Relaxed surfaces of SiCo9 (Imma)

Miller indices refer to the conventional cell with roughly a = 7.9 Å, b = 2.8 Å, c = 19.8 Å. A slab's termination, or an adsorbate's site, needn't be the most stable one. Unless it was free, the lattice is the bulk crystal's, which may come from another functional.

A (001) slab (36 Co and 4 Si atoms, net moment 66.2 μB), relaxed in r2SCAN:
40
Lattice="2.8125 0 0 0 7.8476 0 0 0 31.9778" pbc="T T F"
Co 0.703 0 7.103
Co 2.109 2.004 7.117
Si 0.703 3.924 7.08
Co 2.109 5.843 7.117
Co 2.109 0 9.009
Co 0.703 1.959 9.034
Co 2.109 3.924 9.048
Co 0.703 5.889 9.034
Co 0.703 0 10.99
Co 2.109 1.962 11.019
Co 2.109 5.886 11.019
Co 0.703 3.924 11.053
Co 2.109 0 13.005
Co 0.703 1.98 12.984
Co 2.109 3.924 13.048
Co 0.703 5.868 12.984
Si 0.703 0 14.867
Co 2.109 1.896 14.978
Co 0.703 3.924 15.033
Co 2.109 5.952 14.978
Co 2.109 3.924 16.945
Co 0.703 1.896 17
Co 0.703 5.952 17
Si 2.109 0 17.11
Co 0.703 3.924 18.93
Co 0.703 0 18.973
Co 2.109 1.98 18.994
Co 2.109 5.868 18.994
Co 2.109 3.924 20.925
Co 2.109 0 20.987
Co 0.703 1.962 20.959
Co 0.703 5.886 20.959
Co 2.109 1.959 22.944
Co 0.703 3.924 22.929
Co 2.109 5.889 22.944
Co 0.703 0 22.969
Co 2.109 0 24.875
Co 0.703 2.004 24.861
Si 2.109 3.924 24.898
Co 0.703 5.843 24.861

A (103) slab (54 Co and 6 Si atoms, net moment 100.2 μB), relaxed in r2SCAN with the first 22 atoms held:
60
Lattice="2.8125 0 0 1.4063 15.403 0 0 0 28.9147" pbc="T T F"
Co 2.109 4.515 11.782
Co 2.109 1.704 12.071
Co 3.516 14.296 12.36
Co 3.516 11.504 12.52
Si 3.516 8.68 12.931
Co 0.703 5.952 13.094
Co 0.703 3.235 13.3
Co 0.703 0.428 13.557
Co 2.109 13.02 13.872
Co 2.109 10.201 14.064
Co 2.109 7.475 14.359
Co 2.109 4.703 14.602
Co 2.109 1.931 14.844
Co 3.516 14.608 15.14
Co 3.516 11.788 15.332
Co 3.516 8.978 15.647
Co 0.703 6.171 15.904
Co 0.703 3.453 16.11
Si 0.703 0.726 16.273
Co 2.109 13.305 16.684
Co 2.109 10.513 16.843
Co 2.109 7.702 17.133
Co 3.516 11.112 7.123
Co 3.516 8.255 7.374
Co 0.703 5.459 7.606
Si 0.703 2.719 7.859
Co 2.109 15.376 8.061
Co 2.109 12.714 8.167
Co 2.109 9.806 8.436
Co 2.109 6.992 8.737
Co 2.109 4.215 9.056
Co 2.109 1.455 9.29
Co 3.516 14.125 9.505
Co 3.516 11.379 9.745
Co 3.516 8.599 10.103
Co 0.703 5.793 10.316
Co 0.703 2.963 10.578
Co 0.703 0.182 10.856
Co 2.109 12.865 11.044
Si 2.109 10.16 11.168
Co 2.109 7.307 11.62
Co 2.109 4.895 17.401
Co 2.109 2.064 17.592
Si 3.516 14.689 18.001
Co 3.516 11.938 18.15
Co 3.516 9.254 18.37
Co 0.703 6.435 18.61
Co 0.703 3.599 18.876
Co 0.703 0.787 19.159
Co 2.109 13.477 19.443
Co 2.109 10.721 19.787
Co 2.109 7.931 19.891
Co 2.109 5.18 20.121
Co 2.109 2.415 20.472
Co 3.516 14.95 20.769
Co 3.516 12.246 20.907
Co 3.516 9.366 21.135
Si 0.703 6.666 21.331
Co 0.703 3.974 21.588
Co 0.703 1.141 21.806

A (101) slab (54 Co and 6 Si atoms, net moment 99.6 μB), relaxed in r2SCAN with the first 25 atoms held:
60
Lattice="2.8125 0 0 1.4063 10.681 0 0 0 35.5033" pbc="T T F"
Co 2.109 5.668 13.209
Co 3.516 10.038 13.573
Si 0.703 3.929 13.896
Co 2.109 8.223 14.309
Si 2.109 1.836 14.722
Co 3.516 6.409 15.044
Co 0.703 0.098 15.409
Co 2.109 4.518 15.698
Co 3.516 8.899 16.151
Co 0.703 2.639 16.441
Co 2.109 7.052 16.881
Co 2.109 0.811 17.255
Co 0.703 5.213 17.607
Co 2.109 9.665 17.958
Co 2.109 3.436 18.309
Co 3.516 7.837 18.662
Co 0.703 1.596 19.036
Co 2.109 6.01 19.476
Co 3.516 10.431 19.765
Co 0.703 4.131 20.218
Co 2.109 8.551 20.508
Co 2.109 2.24 20.872
Si 3.516 6.812 21.194
Co 0.703 0.425 21.608
Si 2.109 4.719 22.021
Co 2.109 5.31 7.086
Si 3.516 9.839 7.528
Co 0.703 3.512 7.797
Co 2.109 7.956 8.064
Co 2.109 1.566 8.375
Co 3.516 6.088 8.755
Co 2.109 10.485 9.307
Co 2.109 4.202 9.58
Co 3.516 8.611 9.911
Co 0.703 2.332 10.211
Co 2.109 6.786 10.637
Co 2.109 0.597 11.087
Co 0.703 4.966 11.36
Co 2.109 9.385 11.731
Co 2.109 3.136 12.133
Co 3.516 7.549 12.455
Co 0.703 1.287 12.945
Co 3.516 9.28 22.325
Co 0.703 2.98 22.733
Co 2.109 7.331 22.951
Co 2.109 1.101 23.487
Co 3.516 5.48 23.808
Co 2.109 9.912 24.146
Co 2.109 3.676 24.608
Co 3.516 8.021 24.803
Co 0.703 1.858 25.347
Co 2.109 6.303 25.67
Co 3.516 10.668 25.956
Co 0.703 4.412 26.46
Co 2.109 8.803 26.563
Co 2.109 2.55 27.165
Co 3.516 7.074 27.571
Co 0.703 0.592 27.775
Co 2.109 5.234 28.119
Si 3.516 9.423 28.351

A (100) slab (72 Co and 8 Si atoms, net moment 131.4 μB), relaxed in r2SCAN with the first 40 atoms held:
80
Lattice="2.8125 0 0 0 19.8683 0 0 0 27.8223" pbc="T T F"
Co 2.109 8.924 10.934
Co 0.703 10.944 10.934
Co 0.703 3.009 10.985
Co 2.109 4.967 11.003
Co 0.703 6.925 11.02
Co 2.109 12.943 11.02
Co 0.703 14.901 11.003
Co 2.109 16.859 10.985
Co 2.109 1.01 11.072
Co 0.703 18.858 11.072
Si 0.703 1.125 12.965
Co 2.109 2.994 12.965
Co 0.703 5.015 12.965
Co 2.109 7.001 12.965
Co 0.703 8.979 12.965
Co 2.109 10.889 12.965
Co 0.703 12.867 12.965
Co 2.109 14.853 12.965
Co 0.703 16.874 12.965
Si 2.109 18.743 12.965
Co 2.109 1.01 14.858
Co 0.703 3.009 14.944
Co 2.109 4.967 14.927
Co 0.703 6.925 14.909
Co 2.109 12.943 14.909
Co 0.703 14.901 14.927
Co 2.109 16.859 14.944
Co 0.703 18.858 14.858
Co 2.109 8.924 14.995
Co 0.703 10.944 14.995
Co 0.703 0.955 16.888
Co 2.109 2.933 16.888
Co 0.703 4.919 16.888
Co 2.109 6.94 16.888
Si 0.703 8.809 16.888
Si 2.109 11.059 16.888
Co 0.703 12.928 16.888
Co 2.109 14.95 16.888
Co 0.703 16.935 16.888
Co 2.109 18.913 16.888
Co 0.703 2.99 7.076
Co 2.109 4.954 7.075
Co 0.703 6.915 7.106
Co 2.109 12.953 7.106
Co 0.703 14.915 7.075
Co 2.109 16.878 7.076
Co 2.109 1.007 7.159
Co 2.109 8.919 7.239
Co 0.703 10.949 7.239
Co 0.703 18.861 7.159
Co 2.109 2.943 9.001
Co 0.703 4.938 8.992
Co 2.109 6.946 9.043
Co 0.703 12.922 9.043
Co 2.109 14.93 8.992
Co 0.703 16.926 9.001
Co 0.703 0.973 9.06
Si 0.703 8.819 9.055
Si 2.109 11.05 9.055
Co 2.109 18.896 9.06
Co 0.703 2.972 18.849
Co 2.109 8.909 18.772
Co 0.703 10.959 18.772
Co 2.109 16.897 18.849
Co 2.109 0.994 18.894
Co 2.109 4.934 18.864
Co 0.703 6.889 18.906
Co 2.109 12.98 18.906
Co 0.703 14.934 18.864
Co 0.703 18.874 18.894
Co 0.703 8.983 20.725
Co 2.109 10.885 20.725
Si 0.703 1.086 20.848
Co 2.109 2.99 20.76
Co 0.703 5.022 20.777
Co 2.109 7.016 20.806
Co 0.703 12.852 20.806
Co 2.109 14.846 20.777
Co 0.703 16.878 20.76
Si 2.109 18.782 20.848
